Relaxed structures from a DFT study of these cases:
- an O vacancy with added NH near the interface of amorphous HfO2 on amorphous InGa3Zn2O8
- an O vacancy near the interface of amorphous HfO2 on amorphous InGa3Zn2O8

They can include metastable forms and reference structures, such as a clean host or a free molecule. Learned potentials proposed many of the starting structures, and made any amorphous part.

A periodic cell (Ga30HHf40In10NO159Zn20, charge +4, net moment 2 μB), relaxed in r2SCAN:
261
Lattice="11 0 0 0 11 0 0 0 25.96" pbc="T T T"
O 6.385 8.356 -0.002
Ga 0.91 4.914 0.194
O 0.628 1.42 0.493
Ga 1.873 9.384 0.573
O 4.458 10.945 0.648
O 4.585 5.746 0.733
O 0.654 8.024 0.795
O 3.507 8.463 0.911
Zn 4.875 1.86 0.964
In 9.71 2.423 1.048
O 10.322 5.862 0.957
O 7.734 9.948 1.361
O 1.899 5.592 1.663
O 7.289 5.862 1.713
Zn 7.322 0.828 1.802
Zn 7.186 7.955 1.798
In 9.815 9.845 1.901
O 1.032 10.37 1.937
Zn 5.796 4.574 2.026
O 3.244 1.955 2.106
O 6.291 2.619 2.127
Ga 4.614 9.77 2.108
Ga 1.447 1.329 2.204
Zn 2.747 3.844 2.346
Ga 0.548 6.819 2.305
In 3.529 6.804 2.429
O 9.168 7.795 2.359
O 9.36 0.889 2.521
O 8.983 3.692 2.523
O 0.881 3.151 2.586
Ga 9.009 5.559 2.552
O 5.365 8.088 2.797
O 5.847 0.054 3.076
O 4.235 4.747 3.284
O 1.732 7.875 3.254
O 3.384 10.152 3.427
Zn 7.612 2.925 3.589
O 10.696 5.773 3.588
Zn 4.096 0.996 3.673
Ga 1.524 9.716 3.712
O 1.211 0.748 4.077
Ga 0.419 4.14 4.091
O 10.352 9.653 4.069
O 8.271 6.01 4.301
In 9.147 7.911 4.527
In 10.122 0.827 4.551
O 3.734 6.897 4.646
Ga 6.803 10.611 4.568
Ga 5.589 7.81 4.652
O 7.192 8.84 4.726
O 8.095 0.875 5.087
O 10.388 2.958 5.095
O 6.764 3.511 5.141
O 1.935 4.621 5.133
Ga 3.769 5.022 5.086
O 3.73 1.888 5.272
Ga 7.375 5.148 5.62
O 1.737 9.447 5.588
O 5.983 6.341 5.683
Ga 2.836 8.027 5.79
O 5.93 0.161 6.108
In 1.972 1.121 6.057
Zn 5.219 2.715 6.098
O 4.622 8.642 6.28
O 9.847 7.816 6.499
O 10.823 0.31 6.615
Zn 0.067 9.304 6.593
O 4.325 4.385 6.752
Ga 7.527 1.02 6.888
Ga 10.535 3.206 6.91
Zn 1.682 5.058 7.042
Ga 4.723 10.282 7.135
O 2.108 7.119 7.192
O 10.768 4.974 7.319
O 8.111 5.197 7.35
Zn 5.769 7.224 7.341
O 1.232 2.59 7.358
O 3.056 10.967 7.511
O 6.383 2.269 7.633
Ga 9.586 6.366 7.591
O 9.174 2.219 7.72
O 8.284 10.698 8.014
Ga 9.973 0.495 8.332
O 7.224 7.668 8.477
In 7.756 3.56 8.71
Ga 4.37 4.446 8.666
O 0.299 9.797 8.659
O 4.642 6.512 8.756
Ga 2.874 6.971 8.836
O 5.613 10.291 8.764
O 2.51 4.936 8.867
Ga 2.12 10.372 8.98
Ga 7.356 9.386 9.085
Zn 5.493 1.37 9.246
Zn 1.91 2.641 9.153
O 3.963 2.697 9.353
O 10.028 6.921 9.358
O 6.077 4.522 9.67
O 3.192 9.013 9.686
Ga 10.514 8.642 9.95
O 1.969 0.82 10.096
O 7.229 1.872 10.082
O 9.949 0.949 10.236
In 6.284 6.635 10.192
O 0.545 3.537 10.297
O 1.81 6.911 10.299
O 8.833 9.362 10.372
O 8.728 4.185 10.595
Ga 4.733 9.843 10.604
Ga 1.452 5.103 10.715
Ga 9.392 5.899 10.83
O 6.315 8.856 10.798
O 4.983 0.593 11.049
Ga 8.256 0.742 11.085
Zn 0.605 0.155 11.257
O 0.676 9.169 11.334
In 3.699 2.189 11.476
Zn 6.817 3.335 11.456
O 7.964 6.805 11.486
Ga 2.316 8.238 11.524
In 10.138 2.828 11.63
O 2.773 4.182 11.652
O 4.901 6.519 11.77
O 10.918 5.843 11.862
Ga 7.923 8.688 12.037
O 3.811 9.191 12.225
O 8.18 2.159 12.51
Ga 4.125 5.056 12.454
O 7.979 10.63 12.523
O 5.223 3.509 12.579
O 10.974 0.965 12.863
O 2.169 6.909 12.867
O 2.968 1.048 13.021
Zn 5.229 7.903 13.041
O 9.657 8.378 13.229
Hf 0.112 6.942 13.603
O 6.956 8.334 13.623
Zn 9.882 10.257 13.594
N 10.857 3.631 13.656
O 1.062 3.352 13.775
H 7.006 5.039 13.751
Zn 3.897 10.395 13.757
Hf 7.348 1.005 14.14
Hf 1.485 1.196 14.33
O 3.975 5.357 14.313
O 9.517 5.944 14.514
O 1.291 8.466 14.543
O 6.974 4.668 14.642
Zn 8.286 7.404 14.575
Hf 2.861 7.063 14.793
O 4.504 8.185 14.882
O 5.623 10.603 14.909
O 5.777 1.995 14.973
Hf 5.027 3.818 15.123
O 0.103 10.741 15.091
O 8.63 2.323 15.191
O 1.129 5.914 15.165
O 8.466 10.771 15.183
O 2.714 10.86 15.401
O 3.263 2.625 15.575
Hf 9.025 4.297 15.551
O 0.567 1.985 15.985
Hf 9.774 0.969 16.232
Hf 5.973 8.943 16.221
Hf 4.496 0.82 16.284
O 7.648 7.695 16.378
Hf 1.047 9.449 16.367
O 2.36 7.644 16.742
O 10.59 7.93 16.767
O 10.714 4.278 16.854
O 5.3 4.189 17.026
O 8.055 4.772 17.109
Hf 0.694 6.226 17.12
Hf 1.872 2.982 17.171
O 4.608 9.958 17.356
O 5.222 7.428 17.474
O 10.173 10.398 17.571
O 5.913 1.304 17.651
Hf 6.617 5.928 17.87
Hf 8.884 8.556 17.884
O 7.26 9.81 17.879
O 3.402 1.844 17.964
O 9.389 1.929 17.972
O 2.068 4.851 17.982
O 2.062 10.076 17.979
Hf 3.497 8.27 18.416
O 0.903 1.988 18.667
Hf 5.29 2.965 18.832
Hf 10.243 3.686 18.914
O 10.721 5.784 18.903
O 8.033 6.97 18.877
O 1.552 7.622 19.097
Hf 6.517 0.161 19.346
Hf 10.126 0.54 19.324
Hf 2.71 0.494 19.433
O 5.963 4.917 19.416
O 3.747 6.556 19.65
O 10.01 8.442 19.593
O 6.949 2.242 19.816
O 8.746 4.491 19.915
O 4.693 1.027 20.017
Hf 1.766 5.744 19.988
O 3.5 9.575 20.033
O 8.428 10.873 20.149
O 0.793 10.832 20.232
O 4.162 3.501 20.424
O 0.706 4.002 20.389
Hf 9.404 6.43 20.437
O 9.879 2.173 20.564
Hf 0.767 8.803 20.633
O 6.22 9.833 20.956
O 2.395 1.651 21.158
Hf 4.717 5.391 21.17
O 0.346 6.799 21.337
Hf 7.754 3.349 21.364
O 8.177 7.686 21.449
Hf 0.603 2.355 21.624
O 2.656 5.641 21.772
O 6.616 4.932 21.93
Hf 4.421 9.1 21.874
Hf 8.121 9.645 21.886
Hf 4.266 2.081 22.036
O 5.331 7.225 22.007
O 10.286 9.517 21.991
O 2.314 8.481 22.053
O 9.063 5.409 22.279
O 4.258 0.014 22.523
O 6.293 2.207 22.481
O 4.266 4.032 22.897
Hf 7.238 6.654 22.945
O 8.756 2.796 23.037
Hf 1.694 6.83 23.123
O 0.562 3.517 23.206
O 0.457 0.98 23.289
O 7.228 8.711 23.525
O 8.702 10.784 23.532
Hf 10.691 10.206 23.817
Hf 9.677 4.421 23.949
O 3.224 1.774 24.044
O 0.401 8.272 24
O 4.287 8.951 24.02
Hf 7.159 2.185 24.415
O 3.165 6.381 24.414
O 0.363 5.836 24.505
O 5.861 5.965 24.475
O 6.114 0.324 24.63
O 8.634 6.438 24.591
Hf 3.98 10.902 24.567
Hf 1.326 2.201 24.744
Hf 4.195 4.492 24.805
O 1.96 10.405 25.016
O 8.099 3.887 25.166
Hf 7.525 9.985 25.198
O 5.476 3.013 25.39
Hf 10.248 7.396 25.423
Hf 4.698 7.488 25.365
O 9.634 9.414 25.539
O 10.736 3.533 25.566
O 2.395 3.845 25.572
Zn 7.284 5.5 25.811
O 8.223 1.216 25.906

A periodic cell (Ga30HHf40In10NO159Zn20, charge +3, net moment 1 μB), relaxed in r2SCAN:
261
Lattice="11 0 0 0 11 0 0 0 25.96" pbc="T T T"
O 6.372 8.395 0.009
Ga 0.922 4.929 0.198
O 0.628 1.431 0.47
Ga 1.877 9.387 0.552
O 4.446 10.956 0.644
O 4.594 5.758 0.744
O 0.652 8.04 0.82
Zn 4.884 1.867 0.947
O 3.505 8.469 0.909
In 9.706 2.44 1.024
O 10.338 5.866 0.973
O 7.752 9.961 1.362
O 1.912 5.606 1.668
O 7.288 5.867 1.728
Zn 7.333 0.839 1.787
Zn 7.193 7.963 1.783
In 9.834 9.858 1.876
O 1.049 10.385 1.914
Zn 5.809 4.572 2.036
O 3.249 1.97 2.079
O 6.298 2.617 2.132
Ga 4.614 9.769 2.088
Ga 1.452 1.345 2.171
Zn 2.759 3.854 2.336
Ga 0.562 6.827 2.315
O 9.171 7.806 2.336
In 3.542 6.809 2.425
O 9.377 0.905 2.499
O 8.993 3.699 2.514
Ga 9.019 5.565 2.54
O 0.894 3.167 2.576
O 5.369 8.096 2.789
O 5.852 0.054 3.042
O 4.247 4.747 3.28
O 1.742 7.884 3.27
O 3.394 10.161 3.418
Zn 4.121 1.009 3.629
Zn 7.641 2.909 3.586
O 10.702 5.787 3.594
Ga 1.533 9.729 3.687
O 1.21 0.758 4.037
O 10.361 9.667 4.048
Ga 0.427 4.152 4.083
O 8.281 6.021 4.284
In 10.127 0.849 4.528
In 9.152 7.923 4.493
Ga 6.811 10.616 4.529
O 3.739 6.901 4.641
Ga 5.592 7.825 4.639
O 7.202 8.85 4.707
O 8.092 0.897 5.039
O 10.383 2.975 5.076
O 6.778 3.517 5.123
O 1.941 4.657 5.116
Ga 3.779 5.025 5.074
O 3.74 1.911 5.216
Ga 7.379 5.158 5.593
O 1.746 9.478 5.572
O 5.996 6.358 5.662
Ga 2.838 8.045 5.771
In 1.994 1.101 5.987
O 5.929 0.171 6.058
Zn 5.23 2.709 6.06
O 4.629 8.657 6.249
O 9.854 7.829 6.459
O 10.818 0.317 6.583
Zn 0.055 9.325 6.551
O 4.366 4.386 6.719
Ga 7.523 1.024 6.845
Ga 10.562 3.218 6.897
Zn 1.684 5.134 7.012
Ga 4.736 10.295 7.104
O 1.273 2.588 7.246
O 2.113 7.172 7.2
O 10.776 4.998 7.267
O 8.113 5.206 7.318
Zn 5.802 7.242 7.321
Ga 9.581 6.379 7.54
O 3.07 10.992 7.472
O 6.368 2.248 7.604
O 9.175 2.233 7.676
O 8.295 10.698 7.951
Ga 9.96 0.522 8.295
O 7.274 7.683 8.44
Ga 4.397 4.448 8.624
O 0.281 9.811 8.634
In 7.712 3.546 8.66
O 4.669 6.552 8.726
O 5.627 10.295 8.721
O 2.571 4.973 8.788
Ga 2.919 7.072 8.845
Ga 2.12 10.331 8.909
Zn 2.024 2.514 9.002
Ga 7.336 9.414 9.019
Zn 5.483 1.343 9.261
O 10.082 6.958 9.296
O 3.981 2.699 9.351
O 6.058 4.533 9.613
O 3.199 8.972 9.556
Ga 10.473 8.679 9.919
O 2.005 0.768 10.039
O 0.604 3.464 9.952
O 7.209 1.864 10.067
O 9.949 0.979 10.195
In 6.29 6.611 10.164
O 1.887 6.817 10.338
O 8.698 4.231 10.434
O 8.801 9.415 10.36
Ga 1.54 4.96 10.49
Ga 4.645 9.764 10.616
Ga 9.38 5.929 10.7
O 6.239 8.803 10.728
O 4.87 0.519 10.995
Zn 0.588 0.214 11.136
Ga 8.289 0.817 11.142
O 0.672 9.119 11.291
In 10.2 3.018 11.414
O 8.015 6.881 11.392
In 3.654 2.111 11.52
Zn 6.849 3.27 11.498
Ga 2.223 8.088 11.638
O 2.722 4.113 11.677
O 10.859 5.391 11.683
O 4.939 6.457 11.787
Ga 7.766 8.798 11.918
O 3.753 9.043 12.208
Ga 4.147 4.971 12.425
O 7.674 10.674 12.441
O 8.293 2.209 12.458
O 5.214 3.426 12.534
O 0.091 0.299 12.908
O 1.96 6.801 12.967
O 2.919 1.017 13.125
Zn 5.352 7.775 13.118
N 0.253 2.894 13.316
O 10.143 7.832 13.435
Zn 0.096 9.437 13.459
Hf 0.07 6.047 13.613
O 7.133 8.275 13.563
Zn 3.646 10.247 13.827
O 10.76 3.913 14.031
Hf 7.249 0.838 14.166
H 7.142 5.223 14.184
Hf 1.283 1.128 14.289
O 4.012 5.343 14.262
O 1.936 8.91 14.46
Zn 8.563 7.563 14.624
O 9.394 5.795 14.796
Hf 2.91 7.097 14.78
O 7.013 4.576 14.887
O 4.713 7.965 14.945
O 5.447 10.533 14.886
O 5.712 1.958 14.967
O 8.587 2.158 15.129
Hf 5.002 3.805 15.172
O 0.005 10.581 15.242
O 1.261 5.923 15.28
O 8.113 10.651 15.44
O 2.605 0.081 15.645
O 3.249 2.785 15.672
Hf 9.09 4.067 15.684
O 0.433 1.972 15.937
Hf 9.645 0.78 16.225
Hf 4.437 0.829 16.292
Hf 6.037 8.963 16.279
O 7.733 7.709 16.369
Hf 1.258 9.482 16.402
O 2.457 7.674 16.739
O 10.711 7.997 16.79
O 10.862 4.252 16.935
O 5.373 4.169 17.073
Hf 1.755 2.987 17.158
Hf 0.753 6.279 17.229
O 8.283 4.54 17.409
O 4.564 9.905 17.351
O 5.343 7.406 17.569
O 5.868 1.256 17.686
O 10.014 10.386 17.702
O 9.388 1.94 17.909
Hf 6.721 5.842 17.882
Hf 8.918 8.546 17.895
O 3.373 1.88 18.004
O 2.118 4.846 18.043
O 7.22 9.729 18.008
O 1.996 10.059 18.127
Hf 3.587 8.217 18.464
O 0.898 1.896 18.692
Hf 5.245 2.951 18.831
Hf 10.042 3.752 18.874
O 10.683 5.81 18.916
O 8.087 6.94 18.873
O 1.589 7.543 19.065
Hf 10.133 0.596 19.325
Hf 6.508 0.149 19.384
O 5.987 4.919 19.438
Hf 2.672 0.552 19.463
O 10.052 8.428 19.622
O 3.791 6.556 19.708
O 6.929 2.242 19.804
Hf 1.78 5.683 20.019
O 4.664 1.037 20.059
O 8.717 4.58 20.074
O 3.502 9.552 20.055
O 8.424 10.916 20.196
O 0.759 10.874 20.324
O 4.167 3.521 20.449
O 0.641 4.003 20.355
O 9.785 2.237 20.543
Hf 9.433 6.493 20.494
Hf 0.823 8.82 20.582
O 6.215 9.858 21.01
O 2.365 1.714 21.186
Hf 4.757 5.401 21.196
O 0.397 6.814 21.338
Hf 7.716 3.308 21.355
O 8.114 7.721 21.416
Hf 0.544 2.388 21.593
O 2.674 5.625 21.8
Hf 4.425 9.105 21.884
Hf 8.146 9.669 21.886
Hf 4.246 2.091 22.043
O 6.658 4.938 21.974
O 5.341 7.236 22.049
O 10.305 9.48 22.004
O 2.318 8.493 22.07
O 9.123 5.581 22.392
O 4.226 0.024 22.53
O 6.28 2.193 22.495
O 4.291 4.037 22.917
O 8.747 2.841 23.036
Hf 7.269 6.683 22.971
Hf 1.696 6.844 23.119
O 0.539 3.54 23.189
O 0.445 1.004 23.285
O 8.726 10.808 23.534
O 7.271 8.727 23.551
Hf 10.713 10.21 23.805
Hf 9.681 4.449 23.961
O 0.42 8.277 24.029
O 4.293 8.966 24.032
O 3.224 1.792 24.061
Hf 7.158 2.204 24.417
O 3.168 6.391 24.426
O 0.368 5.851 24.521
O 5.867 5.978 24.49
O 6.118 0.339 24.637
Hf 3.977 10.916 24.565
Hf 1.319 2.223 24.72
O 8.611 6.477 24.681
Hf 4.197 4.511 24.811
O 1.958 10.408 24.998
O 8.117 3.888 25.195
Hf 7.542 10.006 25.197
O 5.488 3.032 25.4
Hf 10.254 7.409 25.439
Hf 4.707 7.499 25.36
O 9.655 9.439 25.544
O 10.749 3.552 25.566
O 2.398 3.86 25.572
Zn 7.274 5.493 25.827
O 8.226 1.224 25.898

A periodic cell (Ga30HHf40In10NO159Zn20, charge +2), relaxed in r2SCAN:
261
Lattice="11 0 0 0 11 0 0 0 25.96" pbc="T T T"
Ga 0.927 4.944 0.157
O 0.653 1.45 0.472
Ga 1.875 9.416 0.562
O 4.453 10.963 0.64
O 4.595 5.777 0.735
O 0.614 8.094 0.824
Zn 4.881 1.875 0.948
O 10.344 5.898 0.941
O 3.501 8.484 0.901
In 9.745 2.442 1.049
O 7.762 9.969 1.347
O 1.906 5.607 1.637
O 7.276 5.875 1.722
Zn 7.347 0.849 1.793
Zn 7.177 7.979 1.79
In 9.83 9.842 1.893
O 1.053 10.404 1.94
Zn 5.784 4.585 2.015
O 3.246 1.973 2.093
O 6.294 2.633 2.122
Ga 4.605 9.787 2.1
Ga 1.453 1.338 2.199
Zn 2.733 3.856 2.331
Ga 0.559 6.826 2.29
In 3.538 6.813 2.425
O 9.134 7.789 2.375
O 9.381 0.905 2.522
O 8.992 3.724 2.504
Ga 9.006 5.598 2.549
O 0.877 3.153 2.598
O 5.354 8.105 2.802
O 5.854 0.066 3.052
O 1.75 7.886 3.227
O 4.217 4.749 3.277
O 3.388 10.178 3.433
Zn 7.623 2.964 3.574
O 10.703 5.787 3.574
Zn 4.115 1.022 3.665
Ga 1.529 9.72 3.717
O 10.344 9.651 4.045
O 1.204 0.752 4.09
Ga 0.394 4.145 4.1
O 8.289 5.995 4.32
In 9.137 7.913 4.543
In 10.117 0.814 4.578
Ga 6.793 10.615 4.554
O 3.725 6.884 4.652
Ga 5.577 7.815 4.661
O 7.184 8.846 4.713
O 8.089 0.86 5.092
O 10.365 2.962 5.105
O 6.764 3.513 5.13
O 1.897 4.65 5.142
Ga 3.736 5.002 5.083
O 3.716 1.977 5.219
Ga 7.375 5.143 5.638
O 1.697 9.399 5.577
O 5.999 6.354 5.683
Ga 2.83 8.012 5.805
In 1.98 1.175 6.037
O 5.884 0.176 6.067
Zn 5.218 2.728 6.107
O 4.617 8.636 6.266
O 9.819 7.802 6.514
O 10.811 0.284 6.656
O 4.314 4.396 6.744
Zn 0.061 9.274 6.651
Ga 7.488 1.003 6.889
Ga 10.503 3.224 6.932
Zn 1.641 5.119 7.054
Ga 4.722 10.272 7.133
O 2.096 7.142 7.225
O 1.22 2.619 7.322
O 10.728 4.996 7.331
O 8.08 5.173 7.374
Zn 5.765 7.205 7.355
O 3.04 10.964 7.434
O 6.351 2.249 7.637
Ga 9.522 6.376 7.639
O 9.136 2.223 7.713
O 8.244 10.669 7.986
Ga 9.9 0.497 8.34
O 7.224 7.659 8.481
Ga 4.335 4.461 8.667
O 4.609 6.513 8.741
O 0.289 9.686 8.689
O 5.615 10.284 8.745
In 7.706 3.53 8.767
O 2.475 4.954 8.848
Ga 2.882 7.104 8.885
Ga 2.099 10.305 8.891
Zn 1.901 2.526 9.123
Ga 7.315 9.374 9.126
Zn 5.449 1.347 9.27
O 3.927 2.701 9.349
O 9.977 6.911 9.408
O 3.225 8.976 9.505
O 6.025 4.537 9.638
O 1.963 0.731 10
Ga 10.444 8.631 10.026
O 7.157 1.868 10.121
O 9.877 0.883 10.207
O 0.537 3.399 10.241
In 6.244 6.627 10.204
O 1.797 6.891 10.339
O 8.768 9.357 10.401
Ga 1.455 4.994 10.537
O 8.661 4.155 10.636
Ga 4.635 9.765 10.609
O 6.219 8.799 10.812
Ga 9.306 5.886 10.868
O 4.828 0.529 10.988
Zn 0.553 0.191 11.14
Ga 8.217 0.75 11.142
O 0.64 9.175 11.432
In 3.693 2.192 11.504
O 7.884 6.791 11.524
Zn 6.879 3.316 11.574
O 2.757 4.175 11.637
O 10.902 5.559 11.715
O 4.808 6.545 11.743
Ga 2.163 8.055 11.73
In 10.181 2.881 11.785
Ga 7.919 8.729 12.159
O 3.662 9.102 12.213
O 8.191 2.096 12.543
Ga 4.108 5.059 12.459
O 7.604 10.624 12.458
O 5.224 3.526 12.595
O 0.176 1.136 12.695
O 2.043 6.672 12.973
Zn 5.278 7.874 13.03
O 3.034 1.112 13.128
O 9.543 8.321 13.077
Zn 10.989 9.385 13.488
Hf 0.35 5.44 13.691
O 6.954 8.264 13.798
Zn 3.717 10.338 13.771
O 1.093 3.49 13.885
N 10.58 3.517 13.86
H 7.1 5.338 14.127
Hf 7.248 0.822 14.154
Hf 1.405 1.425 14.254
O 4.075 5.423 14.305
O 1.632 8.754 14.447
O 9.618 5.851 14.647
Zn 8.631 7.537 14.591
O 7.068 4.67 14.824
Hf 2.876 7.144 14.79
O 5.533 10.59 14.836
O 5.722 1.978 14.948
O 4.553 8.182 14.874
O 0.049 10.742 14.936
Hf 5.02 3.816 15.123
O 8.505 2.189 15.213
O 1.421 5.818 15.393
O 8.204 10.626 15.384
O 2.67 0.009 15.464
O 3.268 2.77 15.639
Hf 9.084 4.11 15.563
Hf 9.691 0.82 16.132
O 0.556 1.863 16.079
Hf 6.108 8.919 16.079
Hf 4.474 0.811 16.254
Hf 1.179 9.607 16.331
O 7.787 7.636 16.352
O 2.416 7.788 16.728
O 10.689 8.009 16.704
O 10.882 4.246 16.872
O 5.428 4.173 17.022
Hf 1.797 3.038 17.171
Hf 0.773 6.356 17.222
O 8.35 4.581 17.35
O 4.668 9.905 17.261
O 5.36 7.4 17.424
O 10.232 10.401 17.557
O 5.896 1.281 17.651
Hf 6.763 5.87 17.801
Hf 8.941 8.559 17.849
O 9.403 1.917 17.875
O 7.302 9.766 17.921
O 3.399 1.898 17.978
O 2.104 10.153 18.005
O 2.129 4.894 18.07
Hf 3.629 8.29 18.364
O 0.905 2.004 18.743
Hf 5.29 2.974 18.791
Hf 10.055 3.759 18.796
O 10.69 5.835 18.875
O 8.096 6.971 18.853
O 1.599 7.601 19.044
Hf 6.552 0.161 19.312
Hf 10.176 0.61 19.255
Hf 2.72 0.565 19.433
O 6.007 4.957 19.373
O 10.064 8.459 19.578
O 3.826 6.626 19.658
O 6.965 2.258 19.775
O 4.706 1.056 20.027
O 8.737 4.582 20.026
Hf 1.794 5.732 19.991
O 3.548 9.59 19.999
O 8.471 10.91 20.125
O 0.806 10.867 20.246
O 4.21 3.542 20.414
O 0.631 4.077 20.371
O 9.812 2.23 20.509
Hf 9.441 6.491 20.455
Hf 0.823 8.835 20.568
O 6.248 9.875 20.953
Hf 4.784 5.439 21.119
O 2.395 1.73 21.167
Hf 7.749 3.324 21.329
O 0.398 6.843 21.323
O 8.156 7.737 21.408
Hf 0.574 2.43 21.537
O 2.71 5.667 21.761
Hf 4.449 9.127 21.838
Hf 8.159 9.691 21.849
O 6.67 4.961 21.923
Hf 4.276 2.111 22.009
O 5.367 7.26 22.013
O 2.346 8.517 22.03
O 10.319 9.515 21.975
O 9.123 5.569 22.358
O 4.261 0.036 22.509
O 6.307 2.214 22.478
O 4.302 4.049 22.886
Hf 7.273 6.697 22.942
O 8.77 2.84 23.014
Hf 1.722 6.87 23.088
O 0.55 3.542 23.173
O 0.462 1.014 23.256
O 7.267 8.753 23.515
O 8.726 10.828 23.508
Hf 10.715 10.237 23.781
Hf 9.696 4.45 23.929
O 3.237 1.796 24.041
O 0.449 8.306 24.002
O 4.302 8.975 24.008
Hf 7.175 2.222 24.406
O 3.175 6.406 24.408
O 0.381 5.869 24.483
O 5.87 5.997 24.471
Hf 3.994 10.925 24.549
O 6.13 0.354 24.634
O 8.617 6.516 24.649
Hf 1.331 2.223 24.7
Hf 4.211 4.519 24.775
O 1.972 10.432 25.004
O 8.102 3.932 25.137
Hf 7.549 10.01 25.175
O 5.49 3.042 25.389
Hf 10.27 7.426 25.398
Hf 4.705 7.515 25.351
O 2.405 3.873 25.534
O 9.651 9.449 25.512
O 10.747 3.563 25.555
Zn 7.289 5.532 25.814
O 8.243 1.259 25.899
O 6.382 8.399 25.955
